Relaxed point defects in VTe4 (P4/mcc)

Each is one defect in a periodic cell, named by the atoms that it adds and removes. Nearby atoms may have rearranged, and its site needn't be the most stable one. Unless it was free, the lattice is the bulk crystal's, which may come from another functional.

One interstitial Te atom (Te65V16), relaxed in r2SCAN+rVV10 with the lattice free:
81
Lattice="0 0 -14.1847 0 -12.9263 -7.0924 -12.9264 12.9263 14.1847" pbc="T T T"
Te -0.971 -11.083 -17.731
V -0.048 -6.463 -15.827
Te -0.927 -8.572 -14.181
Te -4.39 -7.369 -14.194
Te -2.088 -5.557 -14.164
Te -0.908 -2.092 -14.205
V -6.459 -6.416 -12.542
V -0.001 -0.052 -12.542
Te -0.849 -10.921 -10.638
Te -1.965 -7.385 -10.638
Te -4.461 -5.567 -10.638
Te -0.908 -4.593 -10.638
Te -7.287 -4.336 -10.638
Te -5.553 -1.876 -10.638
Te -1.999 -0.902 -10.638
Te -4.495 0.916 -10.638
V -6.459 -6.416 -8.735
V -0.001 -0.052 -8.735
V -6.479 0.03 -8.739
Te -0.927 -8.572 -7.096
Te -4.39 -7.369 -7.083
Te -2.088 -5.557 -7.112
Te -5.552 -4.376 -7.072
Te -7.365 -2.075 -7.101
Te -0.908 -2.092 -7.072
Te -10.819 -0.932 -7.096
Te -4.372 -0.912 -7.112
Te -2.071 0.9 -7.083
Te -5.533 2.103 -7.096
Te -8.538 0.923 -7.044
Te -7.388 4.384 -7.044
V -0.048 -6.463 -5.449
V -6.412 -0.006 -5.449
Te -2.128 -7.291 -3.546
Te -4.589 -5.557 -3.546
Te -7.381 -4.499 -3.546
Te -0.897 -4.465 -3.546
Te -5.563 -2.004 -3.546
Te -8.308 -0.975 -3.546
Te -1.872 -0.912 -3.546
Te -10.924 0.573 -3.546
Te -4.332 0.822 -3.546
Te -7.037 1.998 -3.546
Te -9.693 3.229 -3.546
Te -12.35 4.459 -3.546
Te -5.49 4.614 -3.546
Te -8.463 5.885 -3.546
Te -11.078 7.433 -3.546
V -6.412 -0.006 -1.643
Te -5.552 -4.376 -0.02
Te -7.365 -2.075 0.009
Te -10.819 -0.932 0.004
Te -4.372 -0.912 0.02
Te -8.538 0.923 -0.048
Te -2.071 0.9 -0.009
Te -11.999 2.074 -0.048
Te -5.533 2.103 0.004
Te -7.388 4.384 -0.048
Te -10.848 5.535 -0.048
Te -8.567 7.389 0.004
Te -12.022 8.533 0.009
V -12.893 0.014 1.647
V -6.479 0.03 1.647
V -12.908 6.428 1.647
V -6.494 6.444 1.647
Te -8.47 -0.853 3.546
Te -10.92 0.89 3.546
Te -7.355 2.002 3.546
Te -12.032 4.455 3.546
Te -5.612 4.453 3.546
Te -8.467 5.567 3.546
Te -10.917 7.311 3.546
Te -12.1 10.794 3.546
V -12.893 0.014 5.446
V -12.908 6.428 5.446
V -6.494 6.444 5.446
Te -11.999 2.074 7.141
Te -10.848 5.535 7.141
Te -8.567 7.389 7.089
Te -12.022 8.533 7.084
Te -12.006 10.957 10.639
